Relaxed structures from a DFT study of CH3CH(CH2)CH3 adsorbed on Al/Sc-terminated Al3Sc(111)

They can include metastable forms and reference structures, such as a clean host or a free molecule. Learned potentials proposed many of the starting structures, and made any amorphous part.

A slab (Al48C4H9Sc16), relaxed in rev-vdW-DF2 with the first 32 atoms held:
77
Lattice="11.5808 0 0 -5.7904 10.0292 0 0 0 25" pbc="T T F"
Sc 0 0 6
Al 2.895 0 6
Sc 5.79 0 6
Al 8.686 0 6
Al -1.448 2.507 6
Al 1.448 2.507 6
Al 4.343 2.507 6
Al 7.238 2.507 6
Sc -2.895 5.015 6
Al 0 5.015 6
Sc 2.895 5.015 6
Al 5.79 5.015 6
Al -4.343 7.522 6
Al -1.448 7.522 6
Al 1.448 7.522 6
Al 4.343 7.522 6
Al 1.448 0.836 8.364
Al 4.343 0.836 8.364
Al 7.238 0.836 8.364
Al 10.133 0.836 8.364
Sc 0 3.343 8.364
Al 2.895 3.343 8.364
Sc 5.79 3.343 8.364
Al 8.686 3.343 8.364
Al -1.448 5.85 8.364
Al 1.448 5.85 8.364
Al 4.343 5.85 8.364
Al 7.238 5.85 8.364
Sc -2.895 8.358 8.364
Al 0 8.358 8.364
Sc 2.895 8.358 8.364
Al 5.79 8.358 8.364
Al 0.011 1.686 10.731
Sc 2.88 1.668 10.727
Al 5.772 1.692 10.743
Sc 0.012 6.708 10.692
Sc 5.786 6.693 10.715
Sc 8.69 1.692 10.755
Al -1.41 4.171 10.811
Al 1.43 4.177 10.76
Al 4.376 4.158 10.769
Al 7.216 4.183 10.772
Al -2.888 6.685 10.802
Al 2.902 6.734 10.765
Al -4.313 9.166 10.764
Al -1.488 9.173 10.771
Al 1.479 9.191 10.767
Al 4.319 9.193 10.764
Sc 0.001 0.007 13.042
Sc 2.913 5.025 13.047
Al 7.078 2.487 13.099
Al 0.072 5.056 13.137
Sc -0.018 10.018 13.051
Al 1.41 2.527 13.234
Sc 8.72 4.934 13.204
Al 5.777 4.986 13.213
Al -4.325 7.537 13.232
Al -1.452 7.521 13.222
Al -2.907 9.987 13.246
Al 2.895 10.022 13.24
Al -1.4 2.541 13.275
Al 4.314 2.513 13.26
Al 4.341 7.537 13.259
Al 1.482 7.553 13.256
C 9.367 3.382 15.129
H -3.058 5.507 15.158
H 8.699 2.545 15.395
H -1.221 3.13 15.548
C 8.881 4.662 15.84
H -0.691 5.51 16.041
H 6.845 3.914 16.128
C 7.651 4.382 16.713
C -1.583 5.323 16.658
H 7.26 5.315 17.149
H -1.918 6.286 17.072
H 7.924 3.702 17.534
H -1.296 4.665 17.493

A slab (Al48C4H9Sc16), relaxed in rev-vdW-DF2 with the first 32 atoms held:
77
Lattice="11.5808 0 0 -5.7904 10.0292 0 0 0 25" pbc="T T F"
Sc 0 0 6
Al 2.895 0 6
Sc 5.79 0 6
Al 8.686 0 6
Al -1.448 2.507 6
Al 1.448 2.507 6
Al 4.343 2.507 6
Al 7.238 2.507 6
Sc -2.895 5.015 6
Al 0 5.015 6
Sc 2.895 5.015 6
Al 5.79 5.015 6
Al -4.343 7.522 6
Al -1.448 7.522 6
Al 1.448 7.522 6
Al 4.343 7.522 6
Al 1.448 0.836 8.364
Al 4.343 0.836 8.364
Al 7.238 0.836 8.364
Al 10.133 0.836 8.364
Sc 0 3.343 8.364
Al 2.895 3.343 8.364
Sc 5.79 3.343 8.364
Al 8.686 3.343 8.364
Al -1.448 5.85 8.364
Al 1.448 5.85 8.364
Al 4.343 5.85 8.364
Al 7.238 5.85 8.364
Sc -2.895 8.358 8.364
Al 0 8.358 8.364
Sc 2.895 8.358 8.364
Al 5.79 8.358 8.364
Sc 8.66 1.674 10.693
Al 1.427 4.188 10.737
Sc 0.004 6.683 10.727
Sc 5.782 6.686 10.719
Al -1.455 9.178 10.741
Al -0.011 1.728 10.813
Sc 2.872 1.671 10.766
Al 5.777 1.713 10.774
Al -1.447 4.177 10.751
Al 4.35 4.167 10.762
Al 7.194 4.167 10.768
Al -2.898 6.741 10.779
Al 2.901 6.735 10.769
Al -4.343 9.181 10.754
Al 1.474 9.18 10.764
Al 4.327 9.198 10.789
Sc 2.897 5.025 13.046
Sc 0.043 0.056 13.124
Al 10.058 2.55 13.134
Sc -2.905 5.03 13.051
Al -2.81 9.899 13.085
Sc 0.024 10.027 13.056
Al 4.358 2.539 13.237
Al 0.008 4.958 13.204
Al 5.779 4.999 13.245
Al -4.324 7.546 13.242
Al 1.487 7.548 13.246
Al 2.913 10.022 13.238
Al 7.207 2.528 13.254
Al -1.423 7.503 13.272
Al 4.339 7.546 13.264
Al 1.466 2.534 13.351
C 1.044 1.451 15.132
H 0.478 0.482 15.185
H 2.053 1.16 15.488
H -0.411 2.954 15.725
H 1.875 3.976 15.96
C 0.405 2.372 16.2
C 1.427 3.362 16.76
H 10.576 0.875 16.935
C -0.221 1.543 17.326
H 2.246 2.828 17.27
H 0.959 4.045 17.484
H 0.542 0.92 17.822
H -0.677 2.193 18.089

A slab (Al48C4H9Sc16), relaxed in rev-vdW-DF2 with the first 32 atoms held:
77
Lattice="11.5808 0 0 -5.7904 10.0292 0 0 0 25" pbc="T T F"
Sc 0 0 6
Al 2.895 0 6
Sc 5.79 0 6
Al 8.686 0 6
Al -1.448 2.507 6
Al 1.448 2.507 6
Al 4.343 2.507 6
Al 7.238 2.507 6
Sc -2.895 5.015 6
Al 0 5.015 6
Sc 2.895 5.015 6
Al 5.79 5.015 6
Al -4.343 7.522 6
Al -1.448 7.522 6
Al 1.448 7.522 6
Al 4.343 7.522 6
Al 1.448 0.836 8.364
Al 4.343 0.836 8.364
Al 7.238 0.836 8.364
Al 10.133 0.836 8.364
Sc 0 3.343 8.364
Al 2.895 3.343 8.364
Sc 5.79 3.343 8.364
Al 8.686 3.343 8.364
Al -1.448 5.85 8.364
Al 1.448 5.85 8.364
Al 4.343 5.85 8.364
Al 7.238 5.85 8.364
Sc -2.895 8.358 8.364
Al 0 8.358 8.364
Sc 2.895 8.358 8.364
Al 5.79 8.358 8.364
Sc 2.88 1.693 10.693
Sc 8.682 1.679 10.719
Al -2.913 6.7 10.737
Al 2.906 6.7 10.741
Sc 5.796 6.684 10.727
Al -0.012 1.716 10.768
Al 5.778 1.684 10.788
Al -1.434 4.179 10.762
Al 1.405 4.17 10.774
Al 4.368 4.163 10.764
Al 7.199 4.15 10.769
Sc -0.011 6.707 10.767
Al -4.34 9.194 10.75
Al -1.502 9.175 10.812
Al 1.459 9.201 10.753
Al 4.294 9.168 10.779
Sc 8.678 5.009 13.046
Al 2.821 0.044 13.132
Sc 11.562 0.001 13.051
Sc 2.91 4.996 13.056
Al 1.603 7.513 13.085
Sc -0.027 9.965 13.122
Al -1.44 2.525 13.245
Al 4.358 2.496 13.237
Al -0.02 4.986 13.238
Al 5.788 4.968 13.246
Al -4.29 7.545 13.204
Al 2.884 10.001 13.241
Al 1.414 2.524 13.255
Al 7.216 2.499 13.263
Al 4.372 7.511 13.273
Al -1.462 7.494 13.354
C -0.728 8.407 15.131
H -0.135 9.361 15.178
H 0.004 7.657 15.493
H -2.741 8.984 15.718
H -2.562 6.49 15.981
C -1.843 8.546 16.197
C -2.231 7.183 16.773
H 4.601 0.475 16.91
H -1.373 6.72 17.288
C -1.408 9.502 17.313
H -3.054 7.281 17.496
H -0.499 9.13 17.814
H -2.197 9.606 18.074

A slab (Al48C4H9Sc16), relaxed in rev-vdW-DF2 with the first 32 atoms held:
77
Lattice="11.5808 0 0 -5.7904 10.0292 0 0 0 25" pbc="T T F"
Sc 0 0 6
Al 2.895 0 6
Sc 5.79 0 6
Al 8.686 0 6
Al -1.448 2.507 6
Al 1.448 2.507 6
Al 4.343 2.507 6
Al 7.238 2.507 6
Sc -2.895 5.015 6
Al 0 5.015 6
Sc 2.895 5.015 6
Al 5.79 5.015 6
Al -4.343 7.522 6
Al -1.448 7.522 6
Al 1.448 7.522 6
Al 4.343 7.522 6
Al 1.448 0.836 8.364
Al 4.343 0.836 8.364
Al 7.238 0.836 8.364
Al 10.133 0.836 8.364
Sc 0 3.343 8.364
Al 2.895 3.343 8.364
Sc 5.79 3.343 8.364
Al 8.686 3.343 8.364
Al -1.448 5.85 8.364
Al 1.448 5.85 8.364
Al 4.343 5.85 8.364
Al 7.238 5.85 8.364
Sc -2.895 8.358 8.364
Al 0 8.358 8.364
Sc 2.895 8.358 8.364
Al 5.79 8.358 8.364
Sc 2.88 1.694 10.691
Sc 8.682 1.678 10.721
Al -2.915 6.703 10.745
Al 2.903 6.703 10.739
Sc 5.794 6.685 10.73
Al -4.346 9.193 10.743
Al -0.014 1.717 10.77
Al 5.781 1.681 10.788
Al 7.2 4.149 10.768
Al -1.438 4.179 10.758
Al 1.406 4.171 10.763
Al 4.371 4.162 10.761
Sc -0.015 6.71 10.778
Al -1.499 9.177 10.816
Al 1.457 9.204 10.754
Al 4.293 9.168 10.78
Sc 2.907 4.995 13.044
Sc 8.678 5.002 13.049
Al 2.806 0.038 13.097
Al 1.593 7.531 13.081
Sc -0.021 9.965 13.138
Sc 5.773 10.025 13.052
Al 4.356 2.502 13.222
Al -0.025 4.962 13.204
Al 5.785 4.966 13.241
Al -4.283 7.541 13.214
Al -1.442 2.515 13.251
Al 1.417 2.52 13.259
Al 7.215 2.496 13.268
Al 4.367 7.508 13.27
Al 2.885 10.004 13.257
Al -1.443 7.47 13.427
C -0.998 8.547 15.221
H -0.282 9.414 15.243
H -1.984 8.998 15.43
H 0.937 6.402 15.7
H -1.561 5.803 15.97
H 1.536 7.98 16.271
C 0.804 7.18 16.471
C -0.627 7.71 16.474
C -1.635 6.59 16.742
H -2.669 6.967 16.742
H -0.705 8.418 17.324
H 1.053 6.726 17.442
H -1.44 6.118 17.716

A slab (Al48C4H9Sc16), relaxed in rev-vdW-DF2 with the first 32 atoms held:
77
Lattice="11.5808 0 0 -5.7904 10.0292 0 0 0 25" pbc="T T F"
Sc 0 0 6
Al 2.895 0 6
Sc 5.79 0 6
Al 8.686 0 6
Al -1.448 2.507 6
Al 1.448 2.507 6
Al 4.343 2.507 6
Al 7.238 2.507 6
Sc -2.895 5.015 6
Al 0 5.015 6
Sc 2.895 5.015 6
Al 5.79 5.015 6
Al -4.343 7.522 6
Al -1.448 7.522 6
Al 1.448 7.522 6
Al 4.343 7.522 6
Al 1.448 0.836 8.364
Al 4.343 0.836 8.364
Al 7.238 0.836 8.364
Al 10.133 0.836 8.364
Sc 0 3.343 8.364
Al 2.895 3.343 8.364
Sc 5.79 3.343 8.364
Al 8.686 3.343 8.364
Al -1.448 5.85 8.364
Al 1.448 5.85 8.364
Al 4.343 5.85 8.364
Al 7.238 5.85 8.364
Sc -2.895 8.358 8.364
Al 0 8.358 8.364
Sc 2.895 8.358 8.364
Al 5.79 8.358 8.364
Sc 2.88 1.691 10.694
Sc 8.682 1.678 10.72
Al -2.914 6.704 10.742
Al 2.908 6.701 10.738
Sc 5.797 6.684 10.73
Al -0.013 1.717 10.769
Al 5.779 1.68 10.787
Al 7.2 4.149 10.768
Al -1.437 4.177 10.758
Al 1.408 4.169 10.766
Al 4.369 4.162 10.761
Sc -0.01 6.708 10.774
Al -4.342 9.193 10.751
Al -1.503 9.175 10.812
Al 1.461 9.201 10.751
Al 4.296 9.168 10.78
Sc 2.908 4.997 13.049
Sc 8.676 5.005 13.045
Al 2.813 0.039 13.125
Sc 11.563 -0.001 13.054
Al 1.609 7.532 13.079
Sc -0.022 9.961 13.122
Al 4.358 2.498 13.228
Al -0.028 4.97 13.207
Al 5.785 4.964 13.242
Al -4.292 7.542 13.223
Al -1.443 2.519 13.252
Al 1.416 2.523 13.257
Al 7.215 2.496 13.265
Al 4.373 7.509 13.276
Al 2.886 10.007 13.253
Al -1.476 7.497 13.365
C -0.832 8.472 15.145
H -0.347 9.484 15.194
H 0.695 6.955 15.496
H -1.822 8.671 15.599
H -1.548 5.965 16.076
C -0.033 7.545 16.093
H 1.49 9.025 16.599
C -0.958 6.552 16.799
C 0.777 8.357 17.108
H -0.383 5.844 17.415
H -1.665 7.084 17.458
H 0.111 8.978 17.729
H 1.349 7.695 17.777
